Relaxed structures from a DFT study of NH2 adsorbed on Si-terminated hexagonal MoSi2(10-11)

They can include metastable forms and reference structures, such as a clean host or a free molecule. Learned potentials proposed many of the starting structures, and made any amorphous part.

A slab (H2Mo18NSi42), relaxed in rev-vdW-DF2 with the first 27 atoms held:
63
Lattice="10.3614 0 0 -1.1248 10.3002 0 0 0 22.5" pbc="T T F"
Si 4.466 0.665 6
Si 9.451 2.389 6.018
Si 7.545 4.098 6
Si 2.169 5.822 6.018
Si 0.262 7.532 6
Si 5.248 9.255 6.018
Si 1.502 1.751 6.596
Si 4.58 5.184 6.596
Si 7.659 8.617 6.596
Si 7.383 1.099 7.139
Mo 5.476 2.832 7.148
Si 0.1 4.532 7.139
Mo 8.555 6.265 7.148
Si 3.179 7.965 7.139
Mo 1.273 9.699 7.148
Mo 9.818 0.487 7.717
Mo 2.536 3.92 7.717
Mo 5.614 7.354 7.717
Si 3.408 1.566 8.296
Mo 8.417 3.292 8.287
Si 6.487 4.999 8.296
Mo 1.134 6.726 8.287
Si -0.796 8.433 8.296
Mo 4.213 10.159 8.287
Si 0.491 2.657 8.839
Si 3.57 6.09 8.839
Si 6.649 9.524 8.839
Si 1.394 0.372 9.372
Si 6.357 2.11 9.438
Si 4.47 3.804 9.384
Si 9.438 5.531 9.426
Si 7.547 7.237 9.37
Si 2.168 8.973 9.417
Si 8.756 1.478 10.059
Si 1.48 4.911 10.078
Si 4.568 8.346 10.084
Mo 2.362 2.555 10.499
Mo 5.421 5.986 10.477
Mo 8.5 9.424 10.483
Si 4.271 0.836 10.598
Si 7.348 4.266 10.596
Si 0.061 7.691 10.568
Mo 6.708 0.178 11.171
Mo 9.784 3.62 11.163
Mo 2.49 7.071 11.168
Mo 8.336 6.486 11.607
Mo 1.043 9.899 11.614
Mo 5.288 3.074 11.651
Si 0.234 1.253 11.817
Si 3.373 4.724 11.815
Si 6.477 8.141 11.834
Si 7.695 2.384 12.221
Si 0.367 5.859 12.238
Si 3.469 9.253 12.223
Si 1.428 3.522 12.832
Si 6.311 5.216 12.831
Si 4.547 6.882 12.825
Si 9.375 8.583 12.822
Si 2.726 1.594 12.931
Si 7.635 10.298 12.859
N 4.356 2.165 13.553
H 4.956 1.394 13.873
H 4.298 2.864 14.299

A slab (H2Mo18NSi42), relaxed in rev-vdW-DF2 with the first 27 atoms held:
63
Lattice="10.3614 0 0 -1.1248 10.3002 0 0 0 22.5" pbc="T T F"
Si 4.466 0.665 6
Si 9.451 2.389 6.018
Si 7.545 4.098 6
Si 2.169 5.822 6.018
Si 0.262 7.532 6
Si 5.248 9.255 6.018
Si 1.502 1.751 6.596
Si 4.58 5.184 6.596
Si 7.659 8.617 6.596
Si 7.383 1.099 7.139
Mo 5.476 2.832 7.148
Si 0.1 4.532 7.139
Mo 8.555 6.265 7.148
Si 3.179 7.965 7.139
Mo 1.273 9.699 7.148
Mo 9.818 0.487 7.717
Mo 2.536 3.92 7.717
Mo 5.614 7.354 7.717
Si 3.408 1.566 8.296
Mo 8.417 3.292 8.287
Si 6.487 4.999 8.296
Mo 1.134 6.726 8.287
Si -0.796 8.433 8.296
Mo 4.213 10.159 8.287
Si 0.491 2.657 8.839
Si 3.57 6.09 8.839
Si 6.649 9.524 8.839
Si 1.39 0.372 9.375
Si 6.364 2.096 9.424
Si 4.472 3.806 9.376
Si 9.446 5.543 9.426
Si 7.543 7.238 9.382
Si 2.161 8.972 9.428
Si 8.774 1.477 10.083
Si 1.48 4.91 10.069
Si 4.565 8.35 10.078
Mo 2.346 2.557 10.48
Si 7.375 4.248 10.528
Mo 5.426 5.974 10.511
Mo 8.503 9.423 10.482
Si 4.277 0.842 10.583
Si 0.067 7.708 10.587
Mo 6.705 0.203 11.182
Mo 9.794 3.619 11.164
Mo 2.48 7.067 11.166
Mo 5.272 3.057 11.625
Mo 8.336 6.475 11.621
Mo 1.058 9.923 11.617
Si 0.312 1.273 11.843
Si 3.356 4.683 11.789
Si 6.492 8.151 11.869
Si 7.679 2.409 12.23
Si 0.373 5.837 12.225
Si 3.444 9.314 12.269
Si 4.512 7.037 12.684
Si 8.769 0.021 12.839
Si 3.22 1.748 12.823
Si 1.485 3.444 12.836
Si 6.434 5.089 12.79
Si 9.381 8.607 12.832
N 5.191 5.994 14.088
H 4.549 5.305 14.499
H 5.647 6.527 14.836
